Relaxed point defects in ZnS (P63mc)

Each is one defect in a periodic cell, named by the atoms that it adds and removes. Nearby atoms may have rearranged, and its site needn't be the most stable one. Unless it was free, the lattice is the bulk crystal's, which may come from another functional.

Co in place of one Zn atom (CoS56Zn55, charge -1, atomic moments summing to 1.9 μB), relaxed in r2SCAN:
112
Lattice="-7.6205 -6.5996 0 -9.5257 3.2998 0 -1.9051 3.2998 -24.9129" pbc="T T T"
Zn -15.238 0 -24.891
Zn -13.346 3.301 -24.888
Zn -9.526 3.297 -24.89
Zn -5.698 3.304 -24.878
Zn -11.419 6.588 -24.882
Zn -11.425 0.006 -24.836
Zn -7.622 0.007 -24.826
S -9.508 -3.365 -22.589
S -15.238 0.002 -22.576
S -13.356 3.294 -22.571
S -9.514 3.284 -22.574
S -5.708 3.313 -22.559
S -11.38 -0.006 -22.545
S -7.695 -0.032 -22.535
Co -9.544 -1.223 -21.852
Zn -13.292 -1.058 -21.822
Zn -15.299 2.225 -21.829
Zn -11.44 2.177 -21.83
Zn -7.607 2.153 -21.825
Zn -3.791 2.201 -21.819
Zn -9.514 5.486 -21.811
S -17.141 -1.085 -19.467
S -13.329 -1.097 -19.472
S -9.521 -1.075 -19.539
S -15.246 2.214 -19.474
S -11.437 2.214 -19.476
S -7.618 2.214 -19.473
S -3.804 2.213 -19.474
Zn -11.376 -2.157 -18.728
Zn -7.663 -2.157 -18.727
Zn -13.34 1.111 -18.732
Zn -9.526 1.076 -18.737
Zn -5.709 1.117 -18.726
Zn -11.426 4.41 -18.723
Zn -7.616 4.412 -18.72
S -15.241 -2.194 -16.36
S -11.426 -2.186 -16.36
S -7.631 -2.189 -16.359
S -13.338 1.112 -16.367
S -9.525 1.109 -16.365
S -5.71 1.108 -16.362
S -11.426 4.406 -16.362
Zn -17.147 -1.091 -15.602
Zn -13.337 -1.092 -15.607
Zn -9.53 -1.087 -15.59
Zn -5.725 -1.096 -15.605
Zn -11.43 2.202 -15.602
Zn -7.621 2.2 -15.604
Zn -3.804 2.209 -15.607
S -13.336 -1.097 -13.252
S -3.806 2.203 -13.253
S -17.145 -1.097 -13.249
S -9.527 -1.096 -13.237
S -5.717 -1.094 -13.249
S -11.431 2.203 -13.248
S -7.615 2.206 -13.25
Zn -9.526 -3.301 -12.467
Zn -15.243 0.003 -12.472
Zn -11.438 0.002 -12.465
Zn -7.622 0.006 -12.466
Zn -3.811 0 -12.468
Zn -9.523 3.299 -12.472
Zn -5.71 3.299 -12.468
S -13.334 -3.299 -10.122
S -9.524 -3.298 -10.122
S -15.242 0.003 -10.126
S -11.43 0.002 -10.121
S -7.62 0 -10.12
S -3.808 0.001 -10.123
S -9.523 3.3 -10.126
Zn -15.241 -2.201 -9.337
Zn -11.431 -2.2 -9.335
Zn -7.623 -2.201 -9.328
Zn -13.34 1.098 -9.335
Zn -9.526 1.1 -9.33
Zn -5.715 1.097 -9.332
Zn -1.902 1.099 -9.334
S -15.237 -2.2 -7.005
S -11.429 -2.204 -7.002
S -7.614 -2.197 -6.997
S -13.337 1.096 -7.002
S -9.527 1.098 -6.998
S -5.716 1.101 -7.001
S -1.901 1.094 -7.001
Zn -11.427 -4.407 -6.208
Zn -7.617 -4.403 -6.213
Zn -13.336 -1.106 -6.207
Zn -9.526 -1.107 -6.205
Zn -5.711 -1.099 -6.203
Zn -11.436 2.193 -6.199
Zn -7.622 2.199 -6.207
S -11.428 -4.402 -3.882
S -7.615 -4.403 -3.889
S -13.336 -1.11 -3.881
S -9.518 -1.113 -3.882
S -5.713 -1.107 -3.877
S -11.431 2.199 -3.872
S -7.619 2.197 -3.881
Zn -9.518 -5.495 -3.078
Zn -15.24 -2.201 -3.076
Zn -11.424 -2.203 -3.082
Zn -7.612 -2.208 -3.074
Zn -3.81 -2.208 -3.081
Zn -9.524 1.092 -3.092
Zn -5.712 1.099 -3.085
S -9.515 -5.502 -0.767
S -15.233 -2.195 -0.764
S -11.424 -2.203 -0.767
S -7.62 -2.201 -0.764
S -3.819 -2.195 -0.768
S -9.535 1.084 -0.783
S -5.709 1.092 -0.771

Co in place of one Zn atom (CoS56Zn55, charge -3, atomic moments summing to 1.9 μB), relaxed in r2SCAN:
112
Lattice="-7.6205 -6.5996 0 -9.5257 3.2998 0 -1.9051 3.2998 -24.9129" pbc="T T T"
Zn -15.249 0.007 -24.892
Zn -11.434 0.014 -24.882
Zn -13.34 3.307 -24.891
Zn -9.521 3.293 -24.895
Zn -5.696 3.305 -24.883
Zn -9.521 -3.302 -24.842
Zn -7.621 0.001 -24.824
S -15.253 -0.004 -22.571
S -11.464 0.03 -22.588
S -13.351 3.311 -22.571
S -9.507 3.274 -22.575
S -5.706 3.296 -22.56
S -9.499 -3.283 -22.546
S -7.695 -0.054 -22.535
Co -9.636 -1.107 -21.857
Zn -13.328 -1.082 -21.827
Zn -7.603 2.134 -21.835
Zn -15.287 2.224 -21.835
Zn -11.439 2.201 -21.827
Zn -3.762 2.22 -21.824
Zn -9.541 5.486 -21.824
S -9.51 -1.112 -19.559
S -17.136 -1.103 -19.483
S -13.323 -1.114 -19.487
S -15.241 2.19 -19.489
S -11.421 2.19 -19.487
S -7.613 2.189 -19.486
S -3.801 2.204 -19.483
Zn -11.369 -2.173 -18.725
Zn -7.656 -2.179 -18.726
Zn -9.516 1.04 -18.736
Zn -13.334 1.094 -18.728
Zn -5.701 1.097 -18.723
Zn -11.419 4.397 -18.722
Zn -7.613 4.392 -18.722
S -15.24 -2.207 -16.375
S -11.43 -2.202 -16.372
S -7.623 -2.205 -16.368
S -13.336 1.098 -16.378
S -9.525 1.094 -16.381
S -5.712 1.096 -16.375
S -11.427 4.391 -16.374
Zn -17.148 -1.107 -15.589
Zn -13.337 -1.104 -15.596
Zn -9.529 -1.103 -15.586
Zn -5.722 -1.107 -15.595
Zn -11.43 2.186 -15.591
Zn -7.621 2.188 -15.596
Zn -3.806 2.195 -15.592
S -17.147 -1.101 -13.253
S -13.337 -1.102 -13.258
S -5.715 -1.096 -13.257
S -11.431 2.199 -13.253
S -7.617 2.198 -13.257
S -3.807 2.196 -13.255
S -9.528 -1.099 -13.249
Zn -9.528 -3.302 -12.459
Zn -15.244 0.001 -12.474
Zn -11.439 -0.003 -12.46
Zn -7.624 -0.002 -12.461
Zn -3.811 -0.007 -12.455
Zn -9.523 3.293 -12.469
Zn -5.714 3.293 -12.465
S -13.333 -3.3 -10.128
S -9.523 -3.296 -10.122
S -15.242 0.002 -10.132
S -11.431 0.004 -10.124
S -7.62 0.004 -10.123
S -3.807 0.004 -10.12
S -9.523 3.299 -10.13
Zn -15.24 -2.202 -9.343
Zn -11.433 -2.199 -9.337
Zn -7.62 -2.199 -9.332
Zn -13.342 1.098 -9.34
Zn -9.528 1.099 -9.332
Zn -5.717 1.099 -9.332
Zn -1.9 1.099 -9.336
S -15.235 -2.193 -7.002
S -11.427 -2.194 -6.996
S -7.61 -2.192 -6.993
S -13.332 1.109 -6.999
S -9.523 1.107 -6.992
S -5.709 1.11 -6.993
S -1.897 1.105 -6.997
Zn -11.422 -4.397 -6.208
Zn -7.613 -4.397 -6.21
Zn -13.335 -1.094 -6.214
Zn -9.522 -1.1 -6.21
Zn -5.708 -1.091 -6.204
Zn -11.431 2.202 -6.205
Zn -7.62 2.207 -6.207
S -11.422 -4.393 -3.864
S -7.609 -4.391 -3.868
S -13.332 -1.094 -3.872
S -9.519 -1.095 -3.869
S -5.705 -1.092 -3.863
S -11.423 2.207 -3.862
S -7.616 2.208 -3.865
Zn -9.512 -5.486 -3.081
Zn -15.235 -2.189 -3.073
Zn -11.426 -2.188 -3.088
Zn -7.608 -2.191 -3.081
Zn -3.8 -2.194 -3.077
Zn -9.519 1.107 -3.082
Zn -5.708 1.112 -3.083
S -9.514 -5.494 -0.755
S -15.249 -2.195 -0.752
S -11.441 -2.196 -0.765
S -7.614 -2.209 -0.757
S -3.82 -2.198 -0.753
S -9.524 1.099 -0.754
S -5.706 1.097 -0.754

Co in place of one Zn atom (CoS56Zn55, charge -2, atomic moments summing to 1.3 μB), loosely relaxed in r2SCAN:
112
Lattice="-7.6205 -6.5996 0 -9.5257 3.2998 0 -1.9051 3.2998 -24.9129" pbc="T T T"
Zn -15.242 0.007 -24.89
Zn -13.328 3.303 -24.883
Zn -9.518 3.287 -24.879
Zn -5.693 3.303 -24.888
Zn -11.417 6.584 -24.888
Zn -11.425 0.021 -24.835
Zn -7.616 0.008 -24.83
S -9.509 -3.365 -22.594
S -15.232 -0.002 -22.571
S -13.353 3.294 -22.564
S -9.508 3.284 -22.558
S -5.696 3.315 -22.567
S -11.372 -0.01 -22.545
S -7.679 -0.029 -22.54
Co -9.532 -1.227 -21.857
Zn -13.284 -1.057 -21.831
Zn -15.29 2.222 -21.833
Zn -11.437 2.175 -21.837
Zn -7.595 2.156 -21.835
Zn -3.787 2.201 -21.821
Zn -9.514 5.493 -21.823
S -17.135 -1.085 -19.486
S -13.326 -1.092 -19.485
S -9.523 -1.076 -19.55
S -15.243 2.207 -19.485
S -11.421 2.218 -19.492
S -7.62 2.213 -19.488
S -3.801 2.218 -19.484
Zn -11.377 -2.156 -18.728
Zn -7.665 -2.157 -18.734
Zn -13.331 1.115 -18.735
Zn -9.522 1.073 -18.733
Zn -5.708 1.116 -18.73
Zn -11.419 4.414 -18.724
Zn -7.611 4.413 -18.724
S -15.239 -2.192 -16.371
S -11.428 -2.192 -16.372
S -7.627 -2.19 -16.375
S -13.34 1.107 -16.379
S -9.525 1.112 -16.37
S -5.709 1.107 -16.376
S -11.424 4.407 -16.372
Zn -17.145 -1.092 -15.593
Zn -13.336 -1.096 -15.598
Zn -9.531 -1.089 -15.588
Zn -5.724 -1.098 -15.599
Zn -11.436 2.204 -15.599
Zn -7.618 2.202 -15.598
Zn -3.803 2.206 -15.597
S -17.146 -1.097 -13.252
S -13.336 -1.096 -13.254
S -5.716 -1.092 -13.255
S -11.43 2.203 -13.254
S -7.615 2.204 -13.254
S -3.803 2.201 -13.253
S -9.526 -1.092 -13.247
Zn -9.525 -3.296 -12.462
Zn -15.243 0.004 -12.474
Zn -11.438 0.002 -12.463
Zn -7.622 0.005 -12.463
Zn -3.81 -0.003 -12.465
Zn -9.523 3.297 -12.472
Zn -5.71 3.299 -12.47
S -13.331 -3.298 -10.13
S -9.522 -3.299 -10.123
S -15.238 0.002 -10.133
S -11.431 0.004 -10.125
S -7.618 0.004 -10.122
S -3.807 0.003 -10.125
S -9.521 3.3 -10.131
Zn -15.238 -2.202 -9.345
Zn -11.43 -2.199 -9.342
Zn -7.619 -2.2 -9.338
Zn -13.339 1.1 -9.341
Zn -9.527 1.1 -9.338
Zn -5.713 1.099 -9.338
Zn -1.9 1.097 -9.339
S -15.234 -2.199 -7.007
S -11.423 -2.197 -7.004
S -7.612 -2.196 -7.003
S -13.332 1.101 -7.004
S -9.52 1.102 -7.001
S -5.71 1.104 -7.001
S -1.895 1.101 -7.002
Zn -11.423 -4.401 -6.217
Zn -7.611 -4.4 -6.214
Zn -13.332 -1.102 -6.214
Zn -9.521 -1.103 -6.212
Zn -5.708 -1.097 -6.212
Zn -11.43 2.196 -6.215
Zn -7.618 2.201 -6.21
S -11.418 -4.406 -3.879
S -7.61 -4.402 -3.876
S -13.323 -1.101 -3.875
S -9.515 -1.106 -3.878
S -5.704 -1.096 -3.875
S -11.427 2.206 -3.878
S -7.611 2.2 -3.872
Zn -9.51 -5.492 -3.072
Zn -15.229 -2.196 -3.082
Zn -11.418 -2.204 -3.088
Zn -7.604 -2.2 -3.083
Zn -3.8 -2.199 -3.081
Zn -9.523 1.099 -3.099
Zn -5.703 1.105 -3.08
S -15.239 -2.193 -0.759
S -11.428 -2.198 -0.764
S -7.613 -2.207 -0.763
S -3.806 -2.204 -0.758
S -9.514 1.08 -0.781
S -5.71 1.097 -0.754
S -9.508 -5.485 -0.747

Co in place of one Zn atom (CoS56Zn55, atomic moments summing to 2.7 μB), loosely relaxed in r2SCAN:
112
Lattice="-7.6205 -6.5996 0 -9.5257 3.2998 0 -1.9051 3.2998 -24.9129" pbc="T T T"
Zn -15.239 -0.001 -24.905
Zn -13.333 3.299 -24.907
Zn -9.524 3.304 -24.907
Zn -5.713 3.303 -24.909
S -9.523 -3.264 -22.575
S -15.237 -0.001 -22.578
S -11.41 -0.015 -22.58
S -7.638 -0.015 -22.577
S -13.335 3.301 -22.575
S -9.532 3.304 -22.579
S -5.719 3.294 -22.576
Zn -13.33 -1.101 -21.801
Co -9.522 -1.088 -21.798
Zn -15.242 2.201 -21.801
Zn -11.432 2.196 -21.798
Zn -7.628 2.197 -21.801
Zn -3.801 2.207 -21.8
Zn -9.526 5.507 -21.803
S -17.143 -1.098 -19.47
S -13.345 -1.1 -19.469
S -9.53 -1.096 -19.49
S -15.237 2.202 -19.469
S -11.442 2.208 -19.467
S -7.618 2.202 -19.468
S -3.808 2.195 -19.469
Zn -11.435 -2.194 -18.7
Zn -7.623 -2.192 -18.699
Zn -13.336 1.101 -18.686
Zn -9.529 1.106 -18.702
Zn -5.712 1.102 -18.692
Zn -11.426 4.408 -18.688
Zn -7.624 4.402 -18.683
S -11.43 -2.192 -16.36
S -7.63 -2.191 -16.358
S -9.525 1.098 -16.363
S -5.715 1.107 -16.352
S -15.24 -2.195 -16.346
S -13.339 1.107 -16.347
S -11.429 4.4 -16.349
Zn -17.149 -1.095 -15.579
Zn -13.337 -1.095 -15.573
Zn -9.534 -1.097 -15.567
Zn -5.724 -1.094 -15.577
Zn -11.429 2.195 -15.575
Zn -7.623 2.199 -15.58
Zn -3.809 2.202 -15.581
S -17.144 -1.096 -13.244
S -13.338 -1.1 -13.239
S -9.527 -1.097 -13.233
S -5.717 -1.097 -13.241
S -11.43 2.202 -13.241
S -7.617 2.204 -13.244
S -3.808 2.201 -13.245
Zn -9.526 -3.302 -12.462
Zn -15.244 0.002 -12.457
Zn -11.438 0.001 -12.46
Zn -7.622 0.004 -12.458
Zn -3.81 -0.002 -12.461
Zn -9.524 3.3 -12.465
Zn -5.713 3.296 -12.46
S -13.333 -3.301 -10.124
S -9.524 -3.298 -10.127
S -15.243 0.001 -10.122
S -11.429 0.001 -10.125
S -7.619 -0.001 -10.123
S -3.806 -0.001 -10.125
S -9.522 3.299 -10.129
Zn -15.24 -2.204 -9.343
Zn -11.43 -2.2 -9.343
Zn -7.624 -2.201 -9.335
Zn -13.338 1.097 -9.343
Zn -9.525 1.099 -9.34
Zn -5.712 1.094 -9.342
Zn -1.9 1.098 -9.346
S -15.235 -2.204 -7.01
S -11.427 -2.204 -7.009
S -7.617 -2.2 -7.003
S -13.333 1.098 -7.009
S -9.524 1.097 -7.005
S -5.71 1.099 -7.009
S -1.9 1.094 -7.011
Zn -11.424 -4.405 -6.221
Zn -7.617 -4.407 -6.225
Zn -13.333 -1.104 -6.223
Zn -9.526 -1.105 -6.216
Zn -5.713 -1.103 -6.221
Zn -11.431 2.193 -6.216
Zn -7.618 2.193 -6.221
S -11.423 -4.404 -3.887
S -7.613 -4.399 -3.892
S -13.333 -1.109 -3.888
S -9.522 -1.106 -3.884
S -5.713 -1.106 -3.886
S -11.431 2.195 -3.881
S -7.614 2.193 -3.887
Zn -9.513 -5.501 -3.105
Zn -15.236 -2.204 -3.108
Zn -11.424 -2.204 -3.104
Zn -7.614 -2.2 -3.103
Zn -3.812 -2.208 -3.106
Zn -9.522 1.1 -3.109
Zn -5.706 1.098 -3.103
S -9.522 -5.511 -0.779
S -15.233 -2.203 -0.779
S -11.428 -2.203 -0.773
S -7.617 -2.195 -0.774
S -3.807 -2.199 -0.777
S -9.53 1.096 -0.78
S -5.715 1.097 -0.777
Zn -17.139 -3.3 0.002
Zn -9.519 -3.305 -0.002
Zn -5.711 -3.299 0.001

Co in place of one Zn atom (CoS56Zn55, charge +2, atomic moments summing to 1.2 μB), relaxed in r2SCAN:
112
Lattice="-7.6205 -6.5996 0 -9.5257 3.2998 0 -1.9051 3.2998 -24.9129" pbc="T T T"
Zn -13.345 3.311 -24.909
Zn -5.712 3.305 -24.909
S -9.521 -3.294 -22.583
S -15.235 0.008 -22.585
S -11.431 0.008 -22.583
S -7.621 0.009 -22.587
S -13.333 3.306 -22.581
S -9.524 3.302 -22.583
S -5.713 3.303 -22.58
Zn -13.332 -1.098 -21.798
Zn -9.524 -1.093 -21.806
Zn -15.241 2.209 -21.805
Zn -11.431 2.206 -21.794
Zn -7.621 2.21 -21.796
Zn -3.806 2.206 -21.796
Zn -9.518 5.502 -21.807
S -17.141 -1.092 -19.477
S -13.335 -1.093 -19.47
S -9.52 -1.096 -19.475
S -15.238 2.205 -19.474
S -11.427 2.207 -19.467
S -7.616 2.209 -19.468
S -3.805 2.211 -19.471
Zn -11.43 -2.184 -18.686
Zn -7.619 -2.196 -18.684
Zn -13.334 1.106 -18.684
Zn -9.519 1.101 -18.686
Zn -5.711 1.104 -18.693
Zn -11.426 4.41 -18.691
Zn -7.622 4.408 -18.679
S -11.423 -2.189 -16.354
S -7.613 -2.193 -16.352
S -13.326 1.111 -16.35
S -9.51 1.107 -16.354
S -5.706 1.106 -16.36
S -11.417 4.404 -16.358
S -15.23 -2.195 -16.348
Zn -17.136 -1.094 -15.573
Zn -13.329 -1.088 -15.57
Zn -9.52 -1.093 -15.574
Zn -5.709 -1.09 -15.575
Zn -11.415 2.203 -15.574
Zn -7.606 2.205 -15.567
Zn -3.797 2.205 -15.592
S -3.805 2.2 -13.257
S -17.14 -1.103 -13.242
S -13.334 -1.093 -13.242
S -9.523 -1.102 -13.244
S -5.711 -1.101 -13.244
S -11.422 2.201 -13.245
S -7.613 2.204 -13.236
Zn -13.322 -3.295 -12.477
Zn -9.525 -3.307 -12.478
Zn -15.243 0.002 -12.463
Zn -11.426 0.003 -12.476
Zn -7.618 0 -12.477
Zn -3.806 -0.001 -12.482
Zn -9.519 3.297 -12.458
S -13.33 -3.303 -10.136
S -9.529 -3.308 -10.136
S -15.248 -0.005 -10.125
S -11.433 0 -10.134
S -7.625 -0.001 -10.14
S -3.813 -0.004 -10.143
S -9.519 3.285 -10.121
Zn -15.237 -2.21 -9.356
Zn -11.427 -2.201 -9.367
Zn -7.628 -2.2 -9.369
Zn -13.343 1.099 -9.362
Zn -5.717 1.093 -9.373
Zn -1.905 1.087 -9.369
Zn -9.528 1.081 -9.339
S -15.236 -2.211 -7.018
S -11.395 -2.187 -7.016
S -7.668 -2.187 -7.017
S -9.543 1.048 -6.995
S -13.357 1.099 -7.023
S -5.717 1.109 -7.03
S -1.901 1.087 -7.03
Co -9.536 -1.116 -6.251
Zn -11.419 -4.404 -6.239
Zn -7.621 -4.402 -6.237
Zn -13.33 -1.098 -6.235
Zn -5.734 -1.089 -6.235
Zn -11.444 2.192 -6.222
Zn -7.628 2.185 -6.228
S -9.535 -1.098 -3.954
S -11.436 -4.404 -3.903
S -7.619 -4.404 -3.902
S -13.337 -1.108 -3.902
S -5.723 -1.099 -3.903
S -11.441 2.195 -3.891
S -7.627 2.197 -3.897
Zn -9.528 -5.5 -3.111
Zn -15.245 -2.203 -3.104
Zn -11.433 -2.207 -3.113
Zn -7.635 -2.198 -3.128
Zn -3.821 -2.207 -3.109
Zn -9.533 1.094 -3.116
Zn -5.722 1.102 -3.105
S -9.526 -5.495 -0.785
S -15.245 -2.195 -0.777
S -11.43 -2.191 -0.788
S -7.632 -2.19 -0.797
S -3.819 -2.193 -0.782
S -9.53 1.097 -0.788
S -5.715 1.104 -0.779
Zn -13.339 -3.294 0
Zn -9.529 -3.292 0.002
Zn -5.73 -3.29 -0.002
Zn -7.621 0.003 0.002
Zn -0.004 0 -0.001

P in place of one S atom (PS55Zn56, charge -1), relaxed in r2SCAN:
112
Lattice="-7.6205 -6.5996 0 -9.5257 3.2998 0 -1.9051 3.2998 -24.9129" pbc="T T T"
Zn -15.24 -0.001 -24.897
Zn -11.433 0.006 -24.9
Zn -7.607 0.005 -24.895
Zn -13.339 3.3 -24.891
Zn -9.523 3.297 -24.895
Zn -5.706 3.304 -24.888
Zn -11.432 6.589 -24.902
S -9.526 -3.308 -22.606
S -15.255 -0.006 -22.583
S -11.434 0 -22.602
S -7.61 -0.006 -22.598
S -13.334 3.299 -22.575
S -9.521 3.294 -22.58
S -5.711 3.305 -22.573
Zn -13.329 -1.086 -21.783
Zn -15.247 2.2 -21.78
Zn -11.428 2.188 -21.782
Zn -7.614 2.184 -21.785
Zn -3.795 2.208 -21.779
Zn -9.542 5.502 -21.777
Zn -9.522 -1.104 -21.722
S -17.141 -1.117 -19.456
S -13.356 -1.103 -19.461
P -9.526 -1.097 -19.463
S -15.214 2.186 -19.46
S -11.431 2.228 -19.464
S -7.611 2.216 -19.467
S -3.842 2.185 -19.461
Zn -11.376 -2.163 -18.729
Zn -7.671 -2.163 -18.732
Zn -9.521 1.044 -18.727
Zn -13.308 1.099 -18.704
Zn -5.732 1.083 -18.705
Zn -11.448 4.422 -18.709
Zn -7.623 4.401 -18.69
S -15.244 -2.196 -16.335
S -11.448 -2.204 -16.336
S -7.604 -2.209 -16.341
S -13.326 1.104 -16.342
S -9.525 1.118 -16.337
S -5.719 1.091 -16.343
S -11.438 4.408 -16.346
Zn -17.152 -1.097 -15.581
Zn -13.337 -1.099 -15.579
Zn -9.525 -1.103 -15.626
Zn -5.717 -1.111 -15.58
Zn -11.422 2.203 -15.58
Zn -7.623 2.197 -15.585
Zn -3.82 2.202 -15.583
S -17.148 -1.103 -13.228
S -13.34 -1.097 -13.226
S -9.53 -1.1 -13.25
S -5.713 -1.096 -13.226
S -11.433 2.204 -13.228
S -7.614 2.203 -13.233
S -3.812 2.195 -13.229
Zn -9.529 -3.298 -12.477
Zn -15.248 0.001 -12.466
Zn -11.431 -0.003 -12.475
Zn -7.632 -0.002 -12.481
Zn -3.811 -0.004 -12.455
Zn -9.523 3.295 -12.471
Zn -5.713 3.298 -12.466
S -13.334 -3.3 -10.12
S -9.525 -3.299 -10.128
S -15.244 0 -10.12
S -11.431 -0.001 -10.124
S -7.621 0.001 -10.129
S -3.81 0.001 -10.113
S -9.523 3.3 -10.124
Zn -1.902 1.1 -9.351
Zn -15.241 -2.205 -9.347
Zn -11.43 -2.202 -9.35
Zn -7.625 -2.198 -9.348
Zn -13.34 1.096 -9.349
Zn -9.527 1.098 -9.35
Zn -5.719 1.095 -9.345
S -15.239 -2.201 -7.01
S -11.429 -2.199 -7.012
S -7.621 -2.197 -7.011
S -13.336 1.1 -7.012
S -9.525 1.097 -7.012
S -5.715 1.099 -7.009
S -1.903 1.1 -7.013
Zn -11.429 -4.402 -6.223
Zn -7.62 -4.402 -6.224
Zn -13.336 -1.101 -6.226
Zn -9.528 -1.103 -6.217
Zn -5.718 -1.102 -6.222
Zn -11.431 2.198 -6.223
Zn -7.621 2.194 -6.22
S -11.428 -4.402 -3.893
S -7.616 -4.402 -3.895
S -13.34 -1.104 -3.896
S -9.526 -1.106 -3.889
S -5.712 -1.104 -3.892
S -11.427 2.2 -3.893
S -7.618 2.194 -3.891
Zn -9.52 -5.498 -3.098
Zn -15.238 -2.204 -3.097
Zn -11.432 -2.2 -3.101
Zn -7.615 -2.2 -3.1
Zn -3.806 -2.201 -3.104
Zn -9.525 1.098 -3.1
Zn -5.71 1.098 -3.096
S -9.523 -5.502 -0.785
S -15.24 -2.201 -0.78
S -11.435 -2.198 -0.788
S -7.617 -2.201 -0.784
S -3.804 -2.192 -0.79
S -9.53 1.087 -0.787
S -5.712 1.093 -0.78

P in place of one S atom (PS55Zn56, charge +1, atomic moments summing to 1.4 μB), relaxed in r2SCAN:
112
Lattice="-7.6205 -6.5996 0 -9.5257 3.2998 0 -1.9051 3.2998 -24.9129" pbc="T T T"
S -9.516 -3.314 -22.608
S -15.238 0.002 -22.582
S -11.423 0 -22.589
S -7.613 0.005 -22.588
S -13.33 3.295 -22.583
S -9.527 3.291 -22.586
S -5.711 3.3 -22.582
Zn -13.328 -1.096 -21.822
Zn -9.51 -1.117 -21.838
Zn -15.234 2.206 -21.816
Zn -11.428 2.203 -21.796
Zn -7.62 2.213 -21.804
Zn -3.801 2.2 -21.822
Zn -9.513 5.492 -21.817
S -17.109 -1.127 -19.478
S -13.297 -1.093 -19.477
P -9.499 -1.061 -19.487
S -5.728 -1.091 -19.476
S -11.455 2.236 -19.465
S -7.614 2.203 -19.47
S -3.801 2.202 -19.479
Zn -11.421 -2.218 -18.66
Zn -7.626 -2.242 -18.701
Zn -13.331 1.109 -18.678
Zn -9.559 1.093 -18.692
Zn -5.719 1.103 -18.677
Zn -11.416 4.42 -18.675
Zn -7.588 4.39 -18.673
S -15.22 -2.174 -16.351
S -7.61 -2.179 -16.36
S -11.409 -2.178 -16.339
S -13.324 1.123 -16.35
S -9.514 1.135 -16.345
S -5.7 1.124 -16.347
S -11.411 4.424 -16.346
Zn -17.131 -1.08 -15.56
Zn -13.324 -1.07 -15.558
Zn -9.504 -1.063 -15.553
Zn -5.702 -1.077 -15.562
Zn -11.417 2.222 -15.557
Zn -7.607 2.224 -15.558
Zn -3.789 2.209 -15.557
S -17.133 -1.088 -13.235
S -13.314 -1.087 -13.234
S -9.51 -1.085 -13.231
S -5.706 -1.09 -13.237
S -11.42 2.212 -13.233
S -7.602 2.212 -13.235
S -3.796 2.215 -13.234
Zn -15.228 0.008 -12.451
Zn -9.511 3.306 -12.451
Zn -13.32 -3.288 -12.443
Zn -9.513 -3.289 -12.449
Zn -11.416 0.013 -12.437
Zn -7.606 0.013 -12.443
Zn -3.8 0.008 -12.449
S -13.33 -3.296 -10.117
S -9.518 -3.297 -10.121
S -15.236 0.005 -10.123
S -11.425 0.005 -10.113
S -7.613 0.003 -10.116
S -3.804 0.002 -10.123
S -9.517 3.304 -10.123
Zn -15.236 -2.198 -9.338
Zn -11.425 -2.199 -9.341
Zn -7.617 -2.198 -9.335
Zn -13.335 1.1 -9.339
Zn -9.52 1.104 -9.338
Zn -5.708 1.1 -9.337
Zn -1.897 1.099 -9.343
S -15.239 -2.204 -7.007
S -11.43 -2.203 -7.01
S -7.622 -2.202 -7.005
S -13.34 1.097 -7.007
S -9.526 1.097 -7.007
S -5.715 1.097 -7.008
S -1.905 1.096 -7.011
Zn -11.43 -4.404 -6.231
Zn -7.622 -4.408 -6.232
Zn -13.336 -1.104 -6.231
Zn -9.531 -1.103 -6.226
Zn -5.72 -1.103 -6.227
Zn -11.435 2.194 -6.23
Zn -7.621 2.192 -6.226
S -11.431 -4.405 -3.891
S -7.62 -4.408 -3.891
S -13.335 -1.107 -3.89
S -9.53 -1.108 -3.89
S -5.718 -1.106 -3.886
S -11.436 2.19 -3.889
S -7.623 2.191 -3.89
Zn -9.526 -5.508 -3.123
Zn -15.235 -2.207 -3.124
Zn -11.429 -2.207 -3.114
Zn -7.623 -2.204 -3.125
Zn -3.816 -2.207 -3.117
Zn -9.529 1.096 -3.122
Zn -5.716 1.1 -3.113
S -9.53 -5.505 -0.784
S -15.239 -2.206 -0.784
S -11.433 -2.206 -0.775
S -7.617 -2.201 -0.783
S -3.81 -2.205 -0.778
S -9.528 1.089 -0.787
S -5.715 1.095 -0.78
Zn -13.337 -3.303 -0.006
Zn -9.521 -3.299 -0.027
Zn -5.715 -3.306 -0.026
Zn -11.426 -0.004 -0.009
Zn -7.618 -0.001 -0.008
Zn -3.812 -0.003 -0.01
Zn -9.528 3.293 -0.039
